Relaxed surfaces of Mg3Ga5Be (P-62m)

Miller indices refer to the conventional cell with roughly a = 6.8 Å, c = 3.8 Å. A slab's termination, or an adsorbate's site, needn't be the most stable one. Unless it was free, the lattice is the bulk crystal's, which may come from another functional.

A (11-21) slab (5 Be, 25 Ga and 15 Mg atoms), relaxed in r2SCAN with the first 13 atoms held:
45
Lattice="7.8039 0 0 -1.1273 7.7221 0 0 0 25.7803" pbc="T T F"
Ga 6.677 1.705 11.009
Ga 0.723 6.853 11.009
Ga 2.981 3.448 12.234
Be 4.624 5.349 12.278
Mg 0.952 1.101 12.848
Ga 5.958 0.044 12.934
Ga -0.817 5.902 12.934
Mg 5.778 3.185 13.261
Mg 2.317 6.178 13.261
Ga 3.7 1.27 13.546
Ga 0.723 3.844 13.546
Ga 4.831 5.587 14.771
Be 6.474 7.488 14.815
Be 0.867 1.003 7.381
Ga 6.052 6.999 7.42
Mg 3.79 4.384 7.741
Ga 3.122 1.503 7.816
Ga 1.036 3.306 7.816
Mg 6.2 1.868 8.138
Mg 0.953 6.405 8.138
Ga 6.554 4.634 8.221
Ga 3.638 7.154 8.221
Ga 1.12 1.296 9.78
Be 2.738 3.166 9.802
Mg 5.749 6.649 10.272
Ga 5.119 3.741 10.366
Ga 2.963 5.605 10.366
Mg 3.981 0.955 10.677
Mg 0.371 4.077 10.677
Mg 2.788 3.224 15.346
Ga 2.148 0.285 15.458
Ga -0.028 2.167 15.458
Mg 5.3 0.609 15.828
Mg -0.163 5.333 15.828
Ga 5.501 3.461 16.119
Ga 2.63 5.943 16.119
Be 1.604 1.855 17.277
Ga 6.669 7.714 17.512
Ga 3.895 2.372 17.975
Ga 1.784 4.197 17.975
Mg 7.018 2.692 18.309
Mg 4.545 5.256 18.307
Mg 1.65 7.333 18.309
Ga 5.424 0.318 18.753
Ga -0.469 5.414 18.753

A (11-21) slab (10 Be, 50 Ga and 30 Mg atoms), relaxed in r2SCAN with the first 32 atoms held:
90
Lattice="7.8039 0 0 2.2545 15.4442 0 0 0 27.0489" pbc="T T F"
Ga 4.108 4.274 12.234
Ga 5.235 11.997 12.234
Be 5.752 2.373 12.278
Be 6.879 10.096 12.278
Mg 2.079 6.622 12.848
Mg 3.206 14.344 12.848
Ga 0.31 1.82 12.934
Ga 7.085 7.678 12.934
Ga 1.437 9.542 12.934
Ga 8.212 15.4 12.934
Mg 3.444 1.544 13.261
Mg 6.906 4.537 13.261
Mg 4.571 9.266 13.261
Mg 8.033 12.259 13.261
Ga 1.85 3.878 13.546
Ga 4.827 6.452 13.546
Ga 2.977 11.6 13.546
Ga 5.954 14.174 13.546
Be 7.602 0.234 14.815
Ga 5.958 2.135 14.771
Be 8.729 7.956 14.815
Ga 7.085 9.857 14.771
Mg 3.929 4.482 15.385
Mg 5.056 12.204 15.385
Ga 1.131 5.539 15.471
Ga 3.287 7.403 15.471
Ga 2.258 13.261 15.471
Ga 4.415 15.125 15.471
Mg 0.952 2.398 15.798
Mg 6.421 7.127 15.798
Mg 2.079 10.12 15.798
Mg 7.548 14.849 15.798
Ga 7.14 0.825 7.376
Be 3.078 14.53 7.399
Mg 4.91 3.369 7.757
Mg 6.041 11.076 7.765
Ga 5.324 13.976 7.832
Ga 2.222 4.499 7.878
Ga 4.173 6.242 7.931
Ga 3.21 12.233 7.901
Ga 5.845 8.301 8.048
Ga 4.739 0.606 8.222
Mg 2.037 1.354 8.208
Ga 7.692 3.223 8.168
Mg 7.351 6 8.237
Mg 3.151 9.109 8.231
Ga 8.781 10.783 8.158
Mg 8.43 13.616 8.19
Ga 2.22 6.428 9.781
Be 4.958 12.299 9.801
Ga 3.33 14.235 9.809
Be 3.873 4.575 9.874
Mg 7.941 8.818 10.077
Mg 6.881 1.119 10.242
Ga 4.085 2.152 10.365
Ga 6.248 4.03 10.36
Ga 5.191 9.836 10.362
Ga 7.366 11.707 10.363
Mg 1.483 3.676 10.691
Mg 5.086 6.831 10.694
Mg 2.57 11.415 10.695
Mg 6.204 14.517 10.681
Ga 7.79 6.068 11.032
Ga 2.909 8.627 11.003
Ga 8.883 13.777 11.036
Ga 1.849 0.913 11.056
Ga 3.711 1.78 16.079
Ga 6.616 4.312 16.064
Ga 4.938 9.453 16.253
Ga 7.797 11.908 16.264
Ga 0.017 0.084 17.13
Be 2.704 5.762 17.335
Be 3.913 13.652 17.278
Ga 8.859 7.596 17.459
Ga 5.059 5.334 18.021
Ga 3.759 11.034 18.004
Ga 6.464 13.27 18.042
Ga 2.976 3.444 18.056
Mg 5.771 2.5 18.262
Mg 8.157 4.827 18.299
Mg 3.749 8.023 18.321
Mg 3.145 0.409 18.44
Mg 9.39 12.732 18.437
Ga 6.487 7.593 18.619
Ga 9.168 9.949 18.564
Mg 6.425 10.504 18.75
Ga 0.75 2.026 18.895
Ga 8.147 15.235 18.956
Be 4.51 12.878 19.154
Ga 3.052 14.779 19.583

A (10-10) slab (3 Be, 15 Ga and 9 Mg atoms), relaxed in r2SCAN:
27
Lattice="3.7994 0 0 0 6.8166 0 0 0 30.7028" pbc="T T F"
Mg 1.9 2.045 7.231
Ga 0 6.795 7.261
Ga 0 4.258 7.994
Mg 1.9 6.146 9.395
Ga 0 1.76 9.465
Be 1.9 3.438 9.456
Ga 0 4.243 10.809
Ga 0 0.012 11.432
Mg 1.9 2.093 11.737
Mg 1.9 5.474 13.038
Ga 0 3.392 13.371
Ga 0 0.787 13.948
Mg 1.9 2.622 15.351
Ga 0 5.135 15.351
Be 1.9 6.788 15.351
Ga 0 0.787 16.755
Ga 0 3.392 17.332
Mg 1.9 5.474 17.665
Mg 1.9 2.093 18.966
Ga 0 0.012 19.271
Ga 0 4.243 19.894
Ga 0 1.76 21.238
Be 1.9 3.438 21.247
Mg 1.9 6.146 21.307
Ga 0 4.258 22.709
Ga 0 6.795 23.441
Mg 1.9 2.045 23.472

A (11-20) slab (3 Be, 15 Ga and 9 Mg atoms), relaxed in r2SCAN with the first 9 atoms held:
27
Lattice="3.7994 0 0 0 11.8066 0 0 0 23.6051" pbc="T T F"
Ga 0 1.425 10.568
Ga 0 10.381 10.568
Be 1.9 0 11.391
Ga 0 3.936 11.391
Ga 0 7.871 11.391
Mg 1.9 5.903 12.157
Mg 1.9 2.288 12.712
Mg 1.9 9.519 12.712
Ga 0 0 13.037
Ga 0 4.584 7.412
Ga 0 7.222 7.412
Ga 0 1.945 7.747
Ga 0 9.861 7.747
Be 1.9 5.903 8.086
Mg 1.9 0 8.64
Mg 1.9 3.495 9.325
Mg 1.9 8.311 9.325
Ga 0 5.903 9.766
Ga 0 4.465 13.958
Ga 0 7.342 13.958
Be 1.9 5.903 14.734
Ga 0 1.957 14.962
Ga 0 9.849 14.962
Mg 1.9 0 15.425
Mg 1.9 3.648 16.063
Mg 1.9 8.159 16.063
Ga 0 5.903 16.315

A (21-31) slab (6 Be, 30 Ga and 18 Mg atoms), relaxed in r2SCAN with the first 22 atoms held:
54
Lattice="7.8039 0 0 0.7225 10.1826 0 0 0 25.5508" pbc="T T F"
Mg 6.906 0.084 10.695
Ga 6.677 2.915 10.687
Be 4.624 6.76 11.008
Ga 4.831 9.265 11.041
Ga 1.85 0.422 11.329
Ga 2.981 4.908 11.44
Ga 6.987 7.459 11.506
Mg 2.317 7.808 11.754
Mg 5.778 4.91 12.499
Mg 0.952 2.788 12.619
Ga 0.723 5.619 12.611
Be 6.474 9.464 12.932
Ga 5.958 1.786 12.965
Ga 3.7 3.127 13.253
Ga 4.831 7.612 13.364
Ga 1.033 10.164 13.43
Mg 3.444 0.33 13.678
Mg 7.628 7.614 14.423
Mg 2.801 5.492 14.543
Ga 2.572 8.324 14.535
Be 7.602 1.986 14.856
Ga 7.808 4.491 14.889
Be 0.754 1.324 7.388
Ga 0.949 3.645 7.398
Ga 7.036 5.577 7.542
Ga 2.992 1.97 7.712
Ga 7.796 9.843 7.833
Mg 6.188 2.437 7.981
Ga 4.677 0.14 8.552
Mg 5.525 7.61 8.631
Mg 2.709 9.469 8.665
Be 2.827 4.068 8.962
Ga 2.937 6.468 9.137
Ga 8.328 7.652 9.084
Ga 5.154 4.789 9.403
Ga 1.102 2.143 9.671
Mg 0.518 5.016 9.976
Mg 3.958 2.197 10.545
Ga 5.493 5.839 15.134
Ga 5.984 0.095 15.224
Ga 2.145 2.683 15.295
Mg 5.27 3.073 15.616
Mg 0.993 0.187 16.503
Ga 3.686 0.77 16.491
Be 1.647 4.721 16.719
Mg 4.687 8.189 16.729
Ga 1.876 7.169 16.804
Ga 7.861 3.075 17.344
Ga 3.946 5.463 17.266
Ga 7.476 8.635 17.309
Mg 7.074 5.895 17.433
Mg 6.032 1.049 17.984
Mg 2.967 2.871 18.033
Ga 5.555 3.766 18.567

A (20-21) slab (10 Be, 50 Ga and 30 Mg atoms), relaxed in r2SCAN with the first 28 atoms held:
90
Lattice="10.2082 0 0 -4.5518 12.8508 0 0 0 25.9746" pbc="T T F"
Ga 0.552 3.811 11.045
Ga -1.724 10.237 11.045
Mg 8.835 1.728 11.18
Mg 6.559 8.153 11.18
Ga 6.206 0.452 11.822
Ga 3.93 6.878 11.822
Mg 1.084 6.214 12.463
Mg -1.192 12.64 12.463
Ga 0.552 0.196 12.599
Ga -1.724 6.621 12.599
Ga 4.558 2.487 12.947
Ga 2.282 8.913 12.947
Be 7.071 2.504 12.987
Ga -1.174 4.073 13.027
Mg 6.188 4.995 12.987
Be 4.795 8.93 12.987
Ga -3.45 10.498 13.027
Mg 3.913 11.42 12.987
Ga 3.381 4.813 13.376
Ga 1.105 11.239 13.376
Mg 1.455 2.73 13.511
Mg -0.821 9.155 13.511
Ga 9.034 1.454 14.153
Ga 6.758 7.879 14.153
Mg 6.188 0.791 14.794
Mg 3.913 7.216 14.794
Ga 3.381 1.197 14.93
Ga 1.105 7.623 14.93
Ga 6.068 11.38 7.374
Ga 2.748 4.571 7.734
Mg 3.234 10.618 7.82
Ga 0.538 11.038 7.797
Mg 5.378 3.822 8.068
Ga 9.116 0.411 8.33
Mg -1.876 9.568 8.302
Ga 3.147 2.004 8.383
Ga 7.872 2.678 8.415
Mg 0.413 2.955 8.395
Ga 0.89 8.53 8.398
Be 1.39 0.401 8.451
Be -0.904 7.035 8.473
Ga 6.995 7.015 8.52
Ga 5.517 9.119 8.497
Mg 5.937 0.668 8.722
Mg 3.636 7.066 8.716
Ga 1.002 5.855 9.26
Ga -1.185 12.253 9.397
Mg -1.75 5.014 9.942
Ga 5.637 5.608 10.212
Mg 6.107 11.497 10.26
Ga 3.311 12.038 10.258
Be 4.228 1.519 10.65
Mg 3.294 4.048 10.638
Be 1.94 7.907 10.638
Ga 1.705 1.479 10.675
Ga 6.248 3.019 10.732
Ga -0.57 7.937 10.705
Ga 3.878 9.43 10.682
Mg 1.039 10.448 10.66
Ga 7.391 3.412 15.243
Be -0.304 3.516 15.347
Ga 1.653 5.106 15.272
Mg -1.193 6.065 15.312
Ga 5.184 9.901 15.279
Be -2.562 9.951 15.315
Ga -0.598 11.514 15.301
Mg -3.434 12.491 15.344
Mg 2.147 10.104 15.71
Ga 3.996 12.268 15.709
Ga 6.229 5.825 15.777
Mg 4.431 3.572 16.054
Ga -0.592 8.862 16.579
Ga 1.761 2.481 16.727
Mg 9.166 1.755 17.244
Mg 6.812 8.255 17.262
Ga 4.275 6.058 17.449
Be 2.489 4.61 17.499
Ga 4.08 8.631 17.467
Be 0.31 10.875 17.528
Mg 4.021 0.604 17.59
Ga 6.37 2.095 17.55
Ga 0.18 4.661 17.577
Ga -2.09 10.998 17.59
Ga 2.256 12.416 17.64
Mg 1.635 7.191 17.668
Mg 7.535 4.547 17.899
Mg 4.968 11.228 18.146
Ga 1.204 0.371 18.218
Ga -1.199 6.841 18.213
Ga 2.223 10.004 18.596
